Relaxed structures from a DFT study of interstitial H in amorphous In-Zn oxide (In:Zn = 1:1)

They can include metastable forms and reference structures, such as a clean host or a free molecule. Learned potentials proposed many of the starting structures, and made any amorphous part.

A periodic cell (HIn36O90Zn36, charge -1), relaxed in HSE06:
163
Lattice="12.7562 0 0 0 12.7562 0 0 0 12.7562" pbc="T T T"
In 4.827 7.638 0.229
In 8.957 0.945 0.291
In 8.38 6.009 0.326
O 0.44 7.119 0.285
O 10.895 12.213 0.283
O 6.852 1.682 0.554
O 2.081 3.825 0.563
O 3.955 11.164 0.639
O 6.949 7.428 0.834
In 5.462 0.021 0.883
O 3.445 1.078 0.869
In 10.8 4.103 0.998
Zn 3.995 4.476 1.033
O 10.461 2.093 1.126
O 10.429 6.193 1.141
In 11.173 10.256 1.148
In 2.048 12.206 1.088
O 3.518 6.301 1.206
O 9.198 9.52 1.211
O 0.646 10.419 1.238
O 6.671 10.994 1.15
Zn 11.709 0.628 1.577
O 7.562 4.718 1.713
O 0.752 1.174 1.876
Zn 6.69 3.048 1.922
O 8.687 0.263 2.166
O 4.933 8.386 2.208
Zn 5.076 10.3 2.181
In 1.353 3.153 2.373
O 4.809 3.409 2.433
O 12.514 4.501 2.397
In 12.456 6.655 2.413
O 11.667 8.519 2.407
In 8.278 11.062 2.562
Zn 3.87 1.737 2.72
O 5.082 0.288 3.022
In 3.265 7.398 3.082
In 1.414 9.625 3.111
O 10.092 3.651 3.224
In 6.635 7.474 3.19
O 10.317 10.653 3.187
Zn 8.546 4.879 3.334
In 9.726 8.576 3.291
O 2.052 11.751 3.28
In 9.652 1.602 3.404
O 8.618 6.829 3.447
O 7.642 9.321 3.507
O 11.446 0.374 3.598
O 7.52 2.329 3.598
O 2.369 4.43 3.809
H 1.905 5.336 3.815
O 2.373 1.879 3.944
O 4.927 6.225 3.942
O 1.35 6.691 3.857
In 0.735 0.577 4.057
Zn 6.644 0.604 4.054
Zn 4.483 4.36 4.08
O 4.905 10.433 4.082
Zn 3.78 11.909 4.337
In 11.622 4.318 4.423
O 11.37 6.348 4.393
O 7.718 11.855 4.543
Zn 11.296 11.307 4.676
O 0.066 9.703 4.798
O 0.057 2.674 5.034
In 6.597 10.034 5.238
O 8.357 4.864 5.284
Zn 9.484 6.507 5.413
Zn 11.968 8.005 5.383
O 6.568 7.875 5.479
O 10.062 8.437 5.502
O 9.503 1.588 5.57
In 7.758 2.933 5.573
In 2.163 3.245 5.681
O 4.31 3.323 5.705
O 3.259 7.693 5.816
Zn 1.651 6.718 5.897
Zn 4.957 6.77 5.86
O 0.486 12.345 5.922
O 6.716 1.145 6.083
O 3.687 12.752 6.108
Zn 1.073 10.393 6.244
Zn 4.807 1.575 6.287
Zn 11.277 2.172 6.267
In 8.568 12.498 6.398
O 10.993 4.168 6.51
O 10.499 11.471 6.47
O 1.636 4.981 6.805
O 8.031 10.485 6.865
Zn 1.965 0.261 6.998
Zn 7.391 7.11 7.04
Zn 9.762 9.619 7.02
O 5.343 10.158 6.982
O 12.697 7.112 7.068
Zn 3.82 8.932 7.147
O 2.634 10.504 7.342
Zn 12.434 5.128 7.351
O 2.042 2.181 7.54
O 9.137 6.373 7.531
O 7.484 3.44 7.559
Zn 9.297 4.435 7.572
O 5.687 6.248 7.618
O 11.502 1.302 7.932
O 0.012 10.027 7.945
In 11.925 11.952 7.942
In 4.411 11.722 8.019
O 4.948 1.051 8.301
Zn 6.856 9.985 8.279
Zn 6.862 1.677 8.371
O 8.328 0.38 8.486
In 6.048 4.508 8.622
Zn 2.072 4.738 8.735
In 12.177 8.16 8.824
O 7.432 8.251 8.773
O 1.049 12.645 8.774
Zn 3.577 2.225 8.927
O 10.249 8.983 8.902
O 0.15 4.089 8.999
O 3.983 4.132 9.02
O 4.051 8.281 8.998
In 0.486 1.986 9.095
Zn 1.709 10.286 9.058
O 9.732 3.487 9.307
In 10.038 1.287 9.512
In 9.109 7.161 9.535
O 5.935 11.136 9.47
In 5.839 7.429 9.731
O 7.351 5.706 9.917
O 3.248 11.279 9.9
O 11.004 11.989 9.876
O 6.615 2.894 10.01
O 11.199 6.521 10.025
O 1.041 8.679 10.121
O 2.325 1.908 10.42
In 11.33 4.202 10.435
In 2.818 7.541 10.432
In 7.427 12.197 10.415
Zn 10.299 10.256 10.526
Zn 2.119 12.714 10.496
Zn 8.189 3.935 10.562
O 2.112 5.59 10.585
O 11.782 1.892 10.665
Zn 3.949 4.725 10.902
O 8.662 0.994 11.078
O 8.499 10.592 11.139
O 4.675 6.499 11.168
In 4.6 10.681 11.363
O 5.65 0.006 11.527
Zn 12.005 12.734 11.472
Zn 5.918 2.115 11.623
O 9.055 7.523 11.639
O 5.837 8.991 11.561
O 11.57 9.27 11.936
O 9.33 4.399 12.028
O 1.06 12.22 11.974
O 4.537 3.432 12.139
In 11.186 7.115 12.128
O 3.041 8.834 12.064
O 12.115 4.732 12.201
Zn 2.846 2.33 12.257
Zn 1.201 5.343 12.394
In 0.967 9.113 12.359
In 7.748 9.217 12.539

A periodic cell (In36O90Zn36), relaxed in r2SCAN:
162
Lattice="12.7562 0 0 0 12.7562 0 0 0 12.7562" pbc="T T T"
O 0.448 7.164 0.167
In 8.971 0.917 0.286
In 8.376 6.029 0.319
In 4.766 7.617 0.284
O 10.896 12.308 0.281
O 2.091 3.782 0.546
O 6.838 1.617 0.55
O 3.906 11.102 0.696
O 3.449 1.039 0.862
O 6.914 7.431 0.907
In 5.445 12.706 0.918
Zn 4.073 4.331 0.961
In 10.816 4.153 1.059
O 3.552 6.122 1.133
In 11.095 10.337 1.064
In 2.023 12.211 1.104
O 10.422 2.13 1.182
O 10.435 6.269 1.16
O 9.18 9.515 1.237
O 0.62 10.477 1.182
O 6.605 10.882 1.191
Zn 11.77 0.736 1.555
O 7.614 4.682 1.69
O 0.804 1.241 1.921
Zn 6.737 3.008 1.881
O 8.658 0.259 2.178
Zn 4.965 10.172 2.209
In 12.58 6.758 2.277
O 4.767 8.242 2.322
O 4.857 3.317 2.406
O 12.577 4.593 2.37
O 11.723 8.659 2.36
In 1.481 3.344 2.474
In 8.235 11.061 2.591
Zn 3.851 1.686 2.703
O 1.572 7.775 3.015
O 5.031 0.225 3.062
In 0.895 9.711 3.112
In 3.341 6.774 3.156
In 6.654 7.453 3.16
O 10.306 10.694 3.208
O 10.135 3.736 3.254
Zn 8.53 4.874 3.345
In 9.777 8.6 3.292
O 1.957 11.661 3.324
In 9.649 1.655 3.386
O 8.696 6.826 3.474
O 7.646 9.29 3.53
O 11.443 0.431 3.593
O 7.511 2.329 3.592
O 2.534 4.741 3.837
O 2.413 1.993 3.97
O 5.181 6.026 3.984
Zn 6.606 0.611 4.053
In 0.736 0.682 4.069
Zn 4.582 4.184 4.094
O 4.843 10.357 4.106
O 11.932 6.476 4.317
In 11.679 4.46 4.424
Zn 3.724 11.832 4.354
O 7.661 11.845 4.55
Zn 11.214 11.453 4.691
O 12.688 9.739 4.944
O 0.085 2.771 5.039
In 6.574 10.01 5.242
O 8.277 4.882 5.276
Zn 9.111 6.634 5.488
O 6.615 7.838 5.515
Zn 11.952 7.988 5.509
O 10.04 8.371 5.527
O 9.486 1.618 5.57
In 7.704 2.939 5.584
In 2.207 3.42 5.671
O 3.296 7.56 5.721
O 4.37 3.329 5.793
Zn 5.042 6.634 5.849
O 0.463 12.396 5.913
O 6.682 1.129 6.086
O 3.635 12.723 6.102
Zn 11.257 2.254 6.241
Zn 4.766 1.537 6.301
Zn 1.066 10.466 6.262
Zn 1.751 6.84 6.392
In 8.528 12.513 6.4
O 10.959 4.256 6.487
O 10.46 11.486 6.482
O 1.61 5.02 6.929
O 8.016 10.469 6.865
Zn 1.933 0.377 6.968
Zn 9.75 9.626 7.016
O 5.335 10.108 6.989
Zn 3.861 8.845 7.086
O 12.722 7.137 7.181
Zn 7.303 7.183 7.179
O 2.638 10.38 7.303
Zn 12.383 5.133 7.422
O 2.033 2.265 7.523
O 7.466 3.436 7.576
Zn 9.267 4.445 7.578
O 9.056 6.379 7.571
O 5.632 6.251 7.664
O 11.468 1.35 7.903
In 11.908 11.992 7.935
O 12.748 10.058 7.98
In 4.356 11.677 8.011
O 4.912 1.015 8.309
Zn 6.856 10.011 8.294
Zn 6.819 1.67 8.371
O 8.279 0.365 8.488
In 6.021 4.497 8.653
O 1.045 12.69 8.729
Zn 2.033 4.677 8.827
Zn 3.559 2.21 8.928
In 12.113 8.215 8.899
O 7.391 8.284 8.854
O 10.176 9.014 8.907
O 0.086 4.109 9.049
O 3.959 4.112 9.045
O 3.988 8.239 8.973
Zn 1.716 10.227 9.032
In 0.449 2.016 9.086
O 9.686 3.497 9.299
In 9.992 1.305 9.493
O 5.884 11.107 9.484
In 9.064 7.151 9.579
In 5.792 7.444 9.804
O 3.193 11.248 9.883
O 10.972 12.022 9.87
O 6.599 2.863 10.019
O 7.313 5.703 9.976
O 11.154 6.543 10.029
O 1.031 8.673 10.13
O 2.283 1.902 10.411
In 7.378 12.208 10.412
In 11.26 4.188 10.501
In 2.782 7.493 10.45
Zn 10.239 10.302 10.501
Zn 2.084 12.706 10.459
Zn 8.155 3.906 10.594
O 2.093 5.536 10.626
O 11.741 1.901 10.678
Zn 3.942 4.687 10.932
O 8.616 1.029 11.073
O 4.629 6.47 11.207
O 8.482 10.649 11.211
Zn 12.002 0.014 11.444
In 4.533 10.64 11.379
Zn 5.909 2.029 11.612
O 5.803 8.953 11.583
O 5.592 12.707 11.551
O 9.011 7.563 11.674
O 11.529 9.331 11.887
O 9.362 4.424 11.997
O 1.04 12.2 11.95
O 4.528 3.325 12.09
In 11.172 7.145 12.114
O 3.041 8.845 12.055
O 12.112 4.756 12.237
Zn 2.796 2.268 12.251
In 0.95 9.186 12.291
Zn 1.205 5.306 12.41
In 7.692 9.245 12.579
